Relaxed point defects in NaK6Cu7Te7 (P63/m)

Each is one defect in a periodic cell, named by the atoms that it adds and removes. Nearby atoms may have rearranged, and its site needn't be the most stable one. Unless it was free, the lattice is the bulk crystal's, which may come from another functional.

Te in place of one Na atom (Cu28K24Na3Te29, charge -1), relaxed in r2SCAN+rVV10:
84
Lattice="11.6835 0 0 5.8417 10.1182 0 0 0 19.4532" pbc="T T T"
K 4.058 1.408 0.018
K 13.426 8.686 0.006
Te 10.487 0.575 0.228
Cu 10.851 2.289 2.181
Te 5.855 3.371 2.437
Te 10.022 4.777 2.394
Te 14.21 6.252 2.379
Cu 11.698 6.694 2.381
Te 10.885 9.139 2.44
Cu 6.714 0.947 2.536
Cu 3.345 3.82 2.487
Cu 7.522 5.309 2.481
Cu 15.901 8.204 2.452
Cu 8.37 9.631 2.53
Te 6.709 7.724 2.581
Te 1.697 1.911 2.677
Te 9.2 0.432 2.961
K 4.215 1.436 4.892
K 8.356 3.011 4.909
K 12.485 4.338 4.856
K 4.994 5.794 4.865
K 9.214 7.212 4.877
K 13.295 8.519 4.919
Na 5.974 10.115 4.876
Cu 9.187 0.491 7.252
Te 6.68 0.954 7.285
Cu 1.673 1.944 7.295
Te 10.869 2.367 7.324
Cu 5.844 3.387 7.315
Te 3.342 3.864 7.312
Cu 10.02 4.801 7.343
Te 7.516 5.306 7.339
Cu 14.201 6.293 7.338
Cu 6.676 7.734 7.307
Te 15.883 8.217 7.316
Cu 10.829 9.165 7.324
Te 8.315 9.644 7.322
Te 11.68 6.731 7.361
K 4.164 1.441 9.72
K 8.365 2.865 9.725
K 12.517 4.303 9.739
K 5.016 5.799 9.732
K 9.167 7.239 9.742
K 13.381 8.684 9.725
Na 5.845 10.115 9.739
Te 9.231 0.465 12.128
Cu 6.715 0.942 12.126
Te 1.652 1.891 12.142
Te 5.85 3.366 12.121
Cu 3.334 3.812 12.127
Te 10.012 4.813 12.149
Cu 7.508 5.301 12.139
Te 14.193 6.254 12.123
Cu 11.689 6.727 12.132
Te 6.672 7.741 12.14
Te 10.865 9.157 12.131
Cu 10.859 2.387 12.164
Cu 15.867 8.169 12.155
Cu 8.353 9.619 12.151
K 5.024 5.74 14.55
K 4.185 1.451 14.587
K 8.32 2.841 14.577
K 12.566 4.376 14.558
K 9.198 7.225 14.578
K 13.332 8.704 14.584
Na 5.844 10.089 14.63
Te 10.892 2.39 16.727
Te 15.862 8.188 16.738
Cu 1.685 1.933 16.918
Cu 6.659 7.742 16.908
Te 8.323 9.637 16.904
Te 6.684 0.958 17.035
Cu 5.846 3.384 17.015
Te 3.351 3.862 17.026
Cu 10.03 4.802 16.969
Te 7.522 5.308 16.961
Cu 14.2 6.289 16.961
Cu 10.829 9.167 16.988
Te 11.689 6.734 17.056
Cu 9.253 0.498 17.342
K 8.239 3.014 19.422
K 12.494 4.141 19.428
K 5.048 5.948 19.418
K 9.1 7.302 19.443

Te in place of one Na atom (Cu28K24Na3Te29, charge -3), relaxed in r2SCAN+rVV10:
84
Lattice="11.6835 0 0 5.8417 10.1182 0 0 0 19.4532" pbc="T T T"
K 4.076 1.406 0.039
K 9.102 7.3 0.02
Te 10.546 0.234 0.315
Cu 10.75 2.016 2.253
Cu 15.932 8.606 2.255
Te 5.87 3.365 2.4
Te 10.037 4.722 2.376
Te 14.237 6.298 2.355
Cu 11.7 6.655 2.353
Te 10.944 9.151 2.418
Cu 3.333 3.846 2.481
Cu 7.535 5.327 2.471
Cu 8.42 9.628 2.547
Te 1.699 1.901 2.695
Te 6.729 7.74 2.665
Cu 6.825 0.951 2.782
Te 9.189 0.48 3.757
K 12.447 4.305 4.837
K 4.945 5.867 4.839
K 4.242 1.452 4.88
K 8.252 3.272 4.928
K 9.248 7.205 4.871
K 13.171 8.333 4.911
Na 6.113 10.086 4.865
Cu 9.17 0.497 6.416
Te 6.676 0.966 7.315
Cu 1.633 1.963 7.274
Cu 5.821 3.39 7.334
Te 3.316 3.882 7.304
Cu 6.625 7.756 7.322
Cu 10.822 9.191 7.336
Te 8.298 9.654 7.318
Te 10.824 2.347 7.352
Cu 10.002 4.784 7.388
Te 7.485 5.339 7.419
Cu 14.192 6.313 7.367
Te 11.648 6.727 7.435
Te 15.843 8.268 7.362
Na 11.619 0.028 9.619
K 4.15 1.447 9.693
K 8.365 2.817 9.688
K 12.502 4.28 9.72
K 4.986 5.825 9.719
K 9.148 7.269 9.743
K 13.391 8.735 9.693
Te 9.23 0.469 12.123
Cu 6.715 0.943 12.113
Te 1.656 1.894 12.133
Te 5.848 3.364 12.092
Cu 3.332 3.816 12.109
Te 10.009 4.815 12.123
Cu 7.507 5.302 12.112
Te 14.191 6.26 12.099
Cu 11.686 6.73 12.11
Te 6.671 7.742 12.14
Te 10.863 9.161 12.129
Cu 10.861 2.391 12.176
Cu 15.867 8.172 12.167
Cu 8.351 9.622 12.157
K 4.198 1.457 14.615
K 8.292 2.842 14.583
K 12.598 4.411 14.554
K 5.052 5.683 14.553
K 9.202 7.205 14.6
K 13.32 8.721 14.59
Na 17.498 10.115 14.69
Te 10.877 2.427 16.576
Te 15.87 8.155 16.602
Cu 1.655 1.934 16.879
Cu 10.046 4.807 16.915
Cu 14.21 6.274 16.918
Cu 6.666 7.727 16.871
Te 8.331 9.637 16.889
Te 6.732 0.948 17.038
Te 7.533 5.293 17.01
Cu 10.846 9.187 16.99
Cu 5.859 3.364 17.06
Te 3.359 3.85 17.055
Te 11.696 6.742 17.057
Cu 9.382 0.449 17.436
K 12.439 4.011 19.446
K 5.053 6.11 19.447
K 13.42 8.681 19.438
K 8.372 2.854 19.45

Te in place of one Na atom (Cu28K24Na3Te29, charge -2, atomic moments summing to 0.7 μB), relaxed in r2SCAN+rVV10:
84
Lattice="11.6835 0 0 5.8417 10.1182 0 0 0 19.4532" pbc="T T T"
K 4.089 1.41 0.032
K 9.105 7.301 0.014
Te 10.444 0.249 0.397
Cu 10.752 2.095 2.275
Cu 15.892 8.514 2.28
Te 5.869 3.366 2.41
Te 10.037 4.738 2.367
Te 14.239 6.304 2.36
Cu 11.702 6.67 2.362
Te 10.923 9.154 2.432
Cu 3.34 3.849 2.475
Cu 7.533 5.327 2.467
Cu 8.399 9.634 2.533
Te 1.692 1.914 2.643
Te 6.72 7.738 2.639
Cu 6.801 0.949 2.753
Te 9.202 0.483 3.643
K 12.469 4.321 4.84
K 4.964 5.846 4.849
K 4.211 1.457 4.874
K 8.262 3.26 4.92
K 9.233 7.207 4.876
K 13.171 8.346 4.915
Na 6.124 10.096 4.874
Cu 9.194 0.494 6.454
Te 6.692 0.96 7.237
Cu 1.644 1.959 7.262
Te 10.835 2.348 7.308
Cu 5.832 3.387 7.302
Te 3.327 3.875 7.303
Cu 14.195 6.307 7.347
Cu 6.636 7.756 7.302
Te 15.85 8.259 7.315
Cu 10.831 9.185 7.303
Te 8.308 9.654 7.314
Cu 10.005 4.786 7.361
Te 7.491 5.336 7.404
Te 11.655 6.724 7.418
Na 11.648 0.009 9.634
K 4.176 1.443 9.69
K 8.366 2.812 9.678
K 12.504 4.279 9.718
K 4.989 5.823 9.719
K 9.155 7.263 9.744
K 13.395 8.735 9.683
Te 9.234 0.465 12.13
Cu 6.719 0.944 12.121
Te 1.658 1.891 12.131
Te 5.852 3.365 12.104
Cu 3.336 3.813 12.115
Te 10.009 4.809 12.127
Cu 7.508 5.302 12.117
Te 14.189 6.255 12.112
Cu 11.685 6.725 12.115
Te 6.672 7.743 12.144
Te 10.869 9.159 12.129
Cu 10.864 2.386 12.157
Cu 15.866 8.167 12.156
Cu 8.357 9.62 12.153
K 4.197 1.455 14.6
K 8.325 2.843 14.588
K 12.568 4.375 14.562
K 5.039 5.722 14.557
K 9.199 7.21 14.588
K 13.34 8.707 14.59
Na 5.849 10.112 14.675
Te 10.878 2.408 16.714
Te 15.882 8.174 16.709
Cu 1.668 1.936 16.92
Cu 6.677 7.732 16.913
Te 8.333 9.641 16.906
Te 6.716 0.948 17.039
Cu 5.857 3.369 17.043
Te 3.359 3.855 17.041
Cu 10.038 4.805 16.959
Te 7.53 5.296 17.002
Cu 14.211 6.283 16.958
Te 11.694 6.736 17.046
Cu 10.841 9.177 16.986
Cu 9.331 0.459 17.455
K 12.483 4.096 19.448
K 5.057 6.02 19.447
K 13.353 8.656 19.442
K 8.325 2.905 19.45

K in place of one Te atom (Cu28K25Na4Te27, charge +1), relaxed in r2SCAN+rVV10:
84
Lattice="11.6835 0 0 5.8417 10.1182 0 0 0 19.4532" pbc="T T T"
Cu 11.633 0.119 2.409
Te 9.081 0.544 2.422
Cu 6.52 1.068 2.416
Te 1.712 2.048 2.409
Te 5.96 3.544 2.412
Cu 3.454 3.969 2.41
Cu 7.864 5.385 2.407
Te 14.072 6.294 2.415
Cu 11.561 6.799 2.419
Te 6.593 7.724 2.431
Cu 15.761 8.255 2.422
Te 10.767 9.21 2.425
Cu 8.237 9.695 2.42
K 10.481 3.577 2.612
K 4.138 1.499 4.898
K 4.997 5.857 4.904
K 9.137 7.283 4.873
K 13.31 8.721 4.88
K 8.146 2.872 4.982
K 12.7 4.435 4.987
Na 5.84 10.088 5.333
Te 10.835 2.435 7.183
Cu 10.002 4.869 7.24
Cu 9.157 0.54 7.314
Cu 1.647 1.991 7.33
Te 7.5 5.344 7.325
Te 11.666 6.786 7.299
Cu 10.796 9.198 7.33
Te 6.638 0.978 7.364
Cu 5.837 3.421 7.364
Te 3.345 3.9 7.382
Cu 14.182 6.336 7.353
Cu 6.654 7.766 7.356
Te 15.855 8.259 7.361
Te 8.29 9.689 7.359
K 8.373 2.911 9.736
K 12.471 4.344 9.735
K 9.175 7.255 9.749
K 4.147 1.467 9.769
K 5.015 5.823 9.767
K 13.343 8.696 9.76
Na 5.847 10.098 9.843
Te 9.215 0.49 12.149
Cu 6.699 0.971 12.148
Te 1.63 1.922 12.149
Te 5.842 3.395 12.144
Cu 3.323 3.841 12.145
Cu 7.499 5.326 12.15
Te 14.18 6.272 12.144
Cu 11.679 6.753 12.15
Cu 10.841 2.412 12.153
Te 10.002 4.843 12.152
Te 6.662 7.77 12.153
Cu 15.854 8.194 12.151
Te 10.847 9.182 12.151
Cu 8.339 9.65 12.153
Na 11.682 0.018 14.476
K 4.152 1.481 14.538
K 5.006 5.819 14.539
K 13.343 8.702 14.543
K 8.351 2.917 14.557
K 12.491 4.358 14.558
K 9.171 7.259 14.551
Cu 6.653 7.773 16.945
Te 15.852 8.262 16.94
Te 8.292 9.694 16.939
Cu 9.154 0.542 16.967
Te 6.64 0.992 16.956
Cu 1.653 1.999 16.965
Te 10.838 2.434 17.027
Cu 5.833 3.431 16.958
Te 3.337 3.912 16.954
Cu 10.001 4.871 17.019
Te 7.498 5.351 16.973
Cu 14.176 6.341 16.961
Te 11.665 6.79 16.986
Cu 10.799 9.207 16.97
Na 11.675 0.01 18.932
K 8.234 2.905 19.328
K 12.6 4.419 19.329
K 4.149 1.501 19.397
K 4.996 5.865 19.391
K 9.145 7.282 19.421
K 13.309 8.719 19.412

K in place of one Te atom (Cu28K25Na4Te27, charge +3), relaxed in r2SCAN+rVV10:
84
Lattice="11.6835 0 0 5.8417 10.1182 0 0 0 19.4532" pbc="T T T"
Te 9.36 0.412 2.436
Cu 6.924 1.019 2.429
Cu 10.232 2.64 2.423
Te 5.955 3.341 2.422
Cu 3.721 4.255 2.43
Te 9.964 5.018 2.425
Cu 7.448 5.372 2.427
Te 14.125 6.308 2.425
Cu 11.678 6.821 2.427
Te 6.633 7.781 2.422
Cu 15.853 8.118 2.426
Cu 8.708 8.999 2.424
Te 11.089 9.263 2.428
K 1.428 1.571 2.469
K 4.347 1.427 5.002
K 8.323 2.91 5.043
K 12.441 4.476 4.995
K 5.058 5.862 5.023
K 13.425 8.692 5.044
K 9.174 7.208 5.053
Na 17.362 9.964 5.497
Cu 1.66 1.951 7.226
Te 3.33 3.863 7.233
Te 10.861 2.385 7.297
Te 8.306 9.661 7.269
Cu 9.188 0.494 7.424
Te 6.682 0.961 7.405
Cu 5.834 3.39 7.36
Cu 10.013 4.827 7.369
Te 7.509 5.302 7.395
Cu 14.179 6.284 7.373
Te 11.674 6.761 7.381
Cu 6.675 7.733 7.416
Cu 10.827 9.183 7.356
Te 15.865 8.199 7.487
K 4.121 1.45 9.761
K 8.357 2.879 9.797
K 12.516 4.298 9.762
K 4.989 5.735 9.798
K 9.161 7.248 9.788
K 13.326 8.661 9.816
Na 17.493 10.098 9.896
Te 9.211 0.45 12.154
Cu 6.69 0.935 12.155
Te 1.622 1.877 12.154
Cu 10.834 2.382 12.156
Te 5.83 3.346 12.159
Cu 3.315 3.796 12.157
Te 10 4.807 12.153
Cu 7.491 5.287 12.156
Te 14.169 6.225 12.155
Cu 11.669 6.724 12.155
Te 6.647 7.725 12.157
Cu 15.843 8.151 12.155
Te 10.832 9.154 12.153
Cu 8.322 9.61 12.157
Na 17.499 10.098 14.418
K 4.123 1.445 14.549
K 8.359 2.875 14.514
K 12.516 4.297 14.548
K 4.991 5.737 14.514
K 9.164 7.245 14.521
K 13.329 8.66 14.495
Te 15.868 8.197 16.826
Cu 9.188 0.491 16.89
Te 6.682 0.958 16.907
Cu 5.835 3.386 16.95
Cu 10.016 4.824 16.943
Te 7.511 5.298 16.913
Cu 14.183 6.282 16.939
Te 11.678 6.757 16.939
Cu 6.677 7.729 16.895
Te 10.862 2.382 17.012
Cu 10.829 9.179 16.957
Te 8.308 9.657 17.038
Cu 1.661 1.946 17.08
Te 3.331 3.859 17.071
Na 17.367 9.96 18.816
K 4.338 1.427 19.31
K 8.322 2.906 19.264
K 12.448 4.464 19.317
K 5.058 5.854 19.284
K 9.175 7.207 19.253
K 13.425 8.689 19.268

K in place of one Te atom (Cu28K25Na4Te27, charge -3), relaxed in r2SCAN+rVV10:
84
Lattice="11.6835 0 0 5.8417 10.1182 0 0 0 19.4532" pbc="T T T"
K 8.503 2.979 0.018
K 4.802 5.435 0.009
K 9.425 7.261 0.036
K 13.567 8.679 0.008
Cu 6.468 7.611 1.12
K 1.993 0.149 1.897
Te 9.622 0.519 2.337
Cu 7.084 1.029 2.389
Cu 11.463 2.428 2.424
Cu 1.976 3.284 2.44
Te 10.072 4.891 2.433
Te 14.25 6.159 2.411
Cu 11.795 6.804 2.412
Te 11.118 9.3 2.4
Te 6.027 3.365 2.454
Cu 7.474 5.549 2.525
Cu 16.031 8.096 2.49
Te 6.612 7.753 3.739
K 4.145 1.524 4.777
K 8.541 2.911 4.809
K 13.58 8.715 4.801
K 4.746 5.382 4.855
K 9.583 7.307 4.878
Na 11.685 0.415 5.02
K 12.447 4.452 4.997
Cu 6.686 7.751 6.573
Cu 1.68 1.957 7.102
Te 7.535 5.34 7.242
Te 6.691 1.002 7.261
Cu 5.861 3.423 7.316
Te 8.325 9.655 7.348
Cu 9.202 0.528 7.354
Cu 10.031 4.871 7.396
Cu 14.256 6.35 7.397
Te 11.738 6.802 7.432
Te 15.939 8.262 7.368
Cu 10.839 9.224 7.357
Te 10.869 2.429 7.492
Te 3.337 3.885 7.491
Na 0.029 0.023 9.606
K 4.149 1.455 9.716
K 8.304 2.951 9.733
K 5.09 5.88 9.697
K 9.111 7.275 9.691
K 13.394 8.76 9.733
K 12.524 4.365 9.771
Te 9.205 0.546 12.169
Cu 6.687 1.008 12.164
Te 1.63 1.949 12.165
Cu 10.836 2.463 12.163
Te 5.824 3.432 12.162
Cu 3.316 3.874 12.16
Te 9.994 4.897 12.168
Cu 7.487 5.371 12.161
Te 14.196 6.318 12.152
Cu 11.686 6.794 12.158
Te 6.655 7.815 12.155
Cu 15.851 8.252 12.163
Te 10.845 9.211 12.157
Cu 8.342 9.685 12.16
K 4.107 1.447 14.631
K 8.304 2.976 14.586
K 12.513 4.381 14.566
K 5.073 5.875 14.609
K 13.359 8.745 14.583
Na 11.701 0.044 14.743
K 9.086 7.321 14.659
Te 10.846 2.444 16.831
Cu 9.179 0.525 16.905
Te 3.314 3.902 16.853
Cu 9.982 4.885 16.939
Cu 14.23 6.373 16.917
Te 11.701 6.812 16.927
Te 15.949 8.264 16.88
Te 6.678 1.02 16.99
Cu 5.861 3.457 16.967
Cu 10.806 9.24 17.008
Te 7.491 5.409 17.07
Te 8.292 9.66 17.085
Cu 1.658 1.962 17.271
Cu 6.599 7.797 18.206
Na 11.342 0.202 19.078
K 12.432 4.442 19.318
K 4.319 1.637 19.439

K in place of one Te atom (Cu28K25Na4Te27, charge +2, atomic moments summing to 0.4 μB), relaxed in r2SCAN+rVV10:
84
Lattice="11.6835 0 0 5.8417 10.1182 0 0 0 19.4532" pbc="T T T"
Cu 11.609 0.147 2.412
Te 9.094 0.58 2.421
Cu 6.557 0.97 2.417
Te 1.66 2.052 2.421
Te 5.891 3.412 2.42
Cu 3.428 3.9 2.417
Cu 7.458 5.356 2.42
Te 14.198 6.268 2.419
Cu 11.88 7.069 2.421
Te 6.602 7.741 2.423
Cu 15.789 8.293 2.421
Te 10.711 9.225 2.424
Cu 8.198 9.713 2.42
K 10.425 3.737 2.514
K 9.12 7.306 4.919
K 4.123 1.485 4.969
K 8.147 2.838 5.03
K 12.724 4.409 5.035
K 5.004 5.84 4.964
K 13.367 8.748 4.951
Na 17.508 10.096 5.403
Te 10.836 2.437 7.196
Cu 10.006 4.868 7.231
Te 7.506 5.339 7.311
Te 11.671 6.782 7.266
Cu 10.797 9.192 7.34
Cu 9.16 0.539 7.352
Te 6.636 0.974 7.392
Cu 1.648 1.988 7.354
Cu 5.84 3.417 7.384
Te 3.348 3.898 7.405
Cu 14.188 6.334 7.362
Cu 6.658 7.76 7.369
Te 15.862 8.257 7.386
Te 8.29 9.686 7.373
K 4.147 1.467 9.795
K 8.369 2.92 9.759
K 12.469 4.354 9.754
K 5.022 5.823 9.789
K 9.178 7.251 9.762
K 13.338 8.687 9.78
Na 5.843 10.101 9.885
Te 9.213 0.49 12.146
Cu 6.697 0.972 12.148
Te 5.841 3.397 12.148
Cu 3.322 3.842 12.148
Te 14.179 6.273 12.145
Te 10.846 9.182 12.15
Te 1.625 1.926 12.151
Cu 10.835 2.415 12.152
Te 9.999 4.846 12.152
Cu 7.496 5.329 12.151
Cu 11.678 6.754 12.152
Te 6.664 7.773 12.151
Cu 15.853 8.194 12.151
Cu 8.338 9.654 12.153
Na 11.678 0.012 14.43
K 4.15 1.472 14.509
K 8.358 2.919 14.538
K 12.481 4.36 14.543
K 5.018 5.82 14.513
K 9.176 7.254 14.537
K 13.34 8.692 14.52
Cu 9.161 0.54 16.944
Te 6.641 0.98 16.922
Cu 1.653 1.989 16.941
Cu 5.84 3.421 16.929
Te 3.347 3.901 16.915
Cu 14.185 6.335 16.946
Cu 6.659 7.764 16.929
Te 15.861 8.257 16.914
Te 8.295 9.685 16.926
Te 7.506 5.343 16.984
Te 11.671 6.786 17.024
Cu 10.803 9.197 16.964
Te 10.839 2.437 17.057
Cu 10.007 4.87 17.051
Na 11.673 0.007 18.872
K 4.128 1.484 19.329
K 8.188 2.859 19.276
K 12.677 4.398 19.274
K 5.005 5.841 19.334
K 13.368 8.748 19.344
K 9.125 7.297 19.378

K in place of one Te atom (Cu28K25Na4Te27, charge -2, atomic moments summing to 0.3 μB), relaxed in r2SCAN+rVV10:
84
Lattice="11.6835 0 0 5.8417 10.1182 0 0 0 19.4532" pbc="T T T"
K 8.491 2.985 0.016
K 4.808 5.446 0.011
K 9.43 7.265 0.047
K 13.57 8.679 0.007
Cu 6.465 7.633 1.118
K 1.98 0.17 1.918
Te 9.647 0.527 2.357
Cu 7.097 1.031 2.38
Cu 11.447 2.469 2.433
Cu 1.959 3.366 2.431
Te 6.03 3.366 2.437
Te 10.085 4.888 2.435
Te 14.246 6.16 2.414
Cu 11.795 6.813 2.413
Te 11.122 9.312 2.4
Cu 16.038 8.098 2.487
Cu 7.489 5.532 2.563
Te 6.62 7.739 3.731
K 4.162 1.535 4.785
K 8.519 2.921 4.811
K 13.575 8.712 4.799
K 4.753 5.383 4.854
K 9.587 7.307 4.868
K 12.455 4.444 5.018
Na 11.628 0.34 5.08
Cu 6.686 7.737 6.593
Cu 1.677 1.954 7.248
Te 7.537 5.334 7.243
Cu 9.203 0.52 7.338
Te 6.698 0.999 7.265
Cu 5.865 3.418 7.316
Cu 10.842 9.232 7.314
Te 8.322 9.658 7.299
Cu 10.033 4.878 7.37
Cu 14.248 6.352 7.383
Te 11.734 6.807 7.436
Te 15.938 8.257 7.363
Te 10.864 2.427 7.457
Te 3.339 3.883 7.469
Na 0.022 0.022 9.63
K 4.158 1.45 9.72
K 8.316 2.949 9.733
K 5.087 5.873 9.7
K 9.105 7.291 9.685
K 13.397 8.754 9.74
K 12.517 4.367 9.776
Te 14.199 6.311 12.149
Te 9.212 0.543 12.166
Cu 6.693 1.003 12.164
Te 1.632 1.946 12.161
Cu 10.837 2.464 12.162
Te 5.826 3.426 12.159
Cu 3.319 3.867 12.16
Te 9.99 4.899 12.165
Cu 7.484 5.369 12.161
Cu 11.688 6.789 12.157
Te 6.655 7.814 12.152
Cu 15.852 8.246 12.162
Te 10.848 9.207 12.156
Cu 8.344 9.681 12.157
K 4.121 1.443 14.622
K 8.311 2.978 14.586
K 12.506 4.386 14.558
K 5.074 5.867 14.603
K 13.361 8.739 14.575
Na 11.69 0.038 14.694
K 9.079 7.337 14.668
Cu 9.181 0.515 16.914
Te 10.841 2.442 16.856
Te 3.322 3.904 16.867
Cu 14.223 6.377 16.921
Te 11.696 6.819 16.925
Te 15.949 8.258 16.87
Te 6.686 1.015 16.992
Cu 5.869 3.453 16.972
Cu 9.982 4.893 16.958
Cu 10.806 9.25 17.046
Cu 1.659 1.964 17.107
Te 7.491 5.408 17.079
Te 8.284 9.668 17.138
Cu 6.603 7.785 18.201
Na 11.311 0.158 19.072
K 12.437 4.44 19.292
K 4.325 1.639 19.433

Na in place of one Te atom (Cu28K24Na5Te27, charge +1), relaxed in r2SCAN+rVV10:
84
Lattice="11.6835 0 0 5.8417 10.1182 0 0 0 19.4532" pbc="T T T"
Te 9.303 0.501 2.426
Cu 6.815 1.058 2.43
Na 1.567 1.616 2.429
Cu 10.673 2.553 2.43
Te 5.838 3.407 2.432
Cu 3.365 3.885 2.431
Te 9.966 4.923 2.429
Cu 7.444 5.386 2.43
Te 14.204 6.265 2.426
Cu 11.716 6.762 2.429
Te 6.606 7.799 2.425
Cu 15.822 8.209 2.43
Cu 8.583 9.241 2.431
Te 11.036 9.225 2.428
K 4.227 1.453 4.902
K 8.351 2.909 4.912
K 12.504 4.366 4.892
K 5.007 5.803 4.913
K 9.184 7.235 4.941
K 13.408 8.673 4.932
Na 17.387 10.016 5.193
Cu 9.178 0.494 7.344
Te 6.672 0.961 7.316
Cu 1.661 1.947 7.274
Te 10.857 2.376 7.303
Cu 5.839 3.389 7.313
Te 3.335 3.863 7.289
Cu 10.021 4.817 7.314
Te 7.514 5.3 7.318
Cu 14.19 6.29 7.325
Te 11.682 6.749 7.315
Cu 6.674 7.727 7.338
Cu 10.822 9.175 7.304
Te 8.302 9.653 7.28
Te 15.875 8.211 7.367
K 4.149 1.443 9.738
K 8.35 2.88 9.75
K 12.511 4.314 9.742
K 9.17 7.242 9.745
K 5.009 5.771 9.755
K 13.349 8.669 9.757
Na 17.509 10.11 9.819
Te 9.218 0.462 12.153
Cu 6.701 0.941 12.157
Te 1.635 1.889 12.155
Cu 10.844 2.388 12.156
Te 5.84 3.362 12.164
Cu 3.325 3.805 12.158
Te 10.004 4.817 12.155
Cu 7.497 5.297 12.157
Te 14.183 6.241 12.157
Cu 11.681 6.725 12.156
Te 6.66 7.739 12.153
Cu 15.853 8.161 12.156
Te 10.851 9.155 12.154
Cu 8.341 9.617 12.156
Na 17.507 10.112 14.493
K 4.147 1.439 14.573
K 8.354 2.879 14.561
K 12.512 4.314 14.569
K 5.009 5.774 14.558
K 9.169 7.241 14.565
K 13.349 8.669 14.553
Te 15.875 8.211 16.947
Cu 9.177 0.494 16.971
Te 6.67 0.959 16.991
Cu 1.661 1.947 17.037
Te 10.856 2.375 17.01
Cu 5.839 3.389 16.99
Te 3.335 3.862 17.02
Cu 10.022 4.817 16.994
Te 7.516 5.299 16.99
Cu 14.189 6.29 16.985
Te 11.68 6.749 16.997
Cu 6.674 7.727 16.975
Cu 10.82 9.174 17.004
Te 8.301 9.653 17.032
Na 17.39 10.019 19.124
K 4.229 1.456 19.408
K 8.347 2.91 19.397
K 12.503 4.365 19.418
K 5.007 5.799 19.396
K 9.185 7.234 19.369
K 13.406 8.675 19.378

Na in place of one Te atom (Cu28K24Na5Te27, charge -1), relaxed in r2SCAN+rVV10:
84
Lattice="11.6835 0 0 5.8417 10.1182 0 0 0 19.4532" pbc="T T T"
K 8.403 2.853 0.011
K 12.485 4.277 0.046
K 5.032 5.791 0.027
Cu 8.307 9.569 1.816
Te 9.261 0.47 2.402
Cu 6.737 0.883 2.405
Na 1.658 1.859 2.424
Te 5.848 3.293 2.408
Te 9.939 4.827 2.443
Te 14.16 6.267 2.433
Cu 15.844 8.18 2.436
Te 10.852 9.135 2.433
Cu 7.421 5.312 2.486
Cu 11.646 6.716 2.459
Te 6.622 7.72 2.517
Cu 3.467 3.993 2.55
Cu 10.774 2.45 2.85
Na 11.559 0.09 4.843
K 4.142 1.405 4.838
K 9.134 7.283 4.841
K 8.349 2.876 4.897
K 12.462 4.409 4.931
K 4.99 5.779 4.891
K 13.362 8.68 4.86
Cu 9.159 0.509 7.343
Te 6.647 0.967 7.311
Cu 1.635 1.959 7.252
Cu 5.826 3.399 7.313
Te 3.323 3.874 7.325
Te 7.505 5.311 7.32
Cu 14.182 6.314 7.331
Te 11.662 6.767 7.333
Cu 6.659 7.738 7.307
Te 15.865 8.235 7.32
Cu 10.794 9.182 7.317
Te 8.282 9.663 7.323
Te 10.831 2.392 7.424
Cu 10.006 4.829 7.36
Na 11.681 0.029 9.699
K 4.141 1.45 9.722
K 8.323 2.884 9.747
K 12.521 4.329 9.734
K 5.007 5.801 9.727
K 9.161 7.251 9.732
K 13.362 8.682 9.734
Te 1.645 1.893 12.149
Cu 10.854 2.385 12.144
Te 10.013 4.814 12.145
Te 6.666 7.744 12.145
Te 9.225 0.464 12.159
Cu 6.711 0.946 12.158
Te 5.846 3.374 12.16
Cu 3.33 3.813 12.154
Cu 7.505 5.306 12.151
Te 14.193 6.248 12.161
Cu 11.69 6.727 12.152
Cu 15.863 8.169 12.155
Te 10.864 9.157 12.151
Cu 8.352 9.62 12.168
K 4.181 1.472 14.567
K 8.366 2.877 14.582
K 12.529 4.306 14.594
K 5.019 5.791 14.595
K 9.196 7.184 14.554
K 13.383 8.662 14.589
Na 5.877 10.115 14.606
Te 8.337 9.621 16.777
Cu 10.841 9.154 16.92
Cu 9.201 0.485 16.989
Te 6.692 0.947 16.976
Cu 1.686 1.909 17.043
Te 10.88 2.363 16.969
Cu 5.848 3.376 17.01
Te 3.343 3.859 17.023
Cu 10.037 4.797 17.005
Te 7.529 5.28 17.004
Cu 14.214 6.293 17.021
Te 11.697 6.731 17.006
Cu 6.699 7.717 16.954
Te 15.903 8.211 17.021
K 4.226 1.388 19.369
K 9.139 7.268 19.41
K 13.361 8.667 19.444
Na 6.02 10.045 19.423
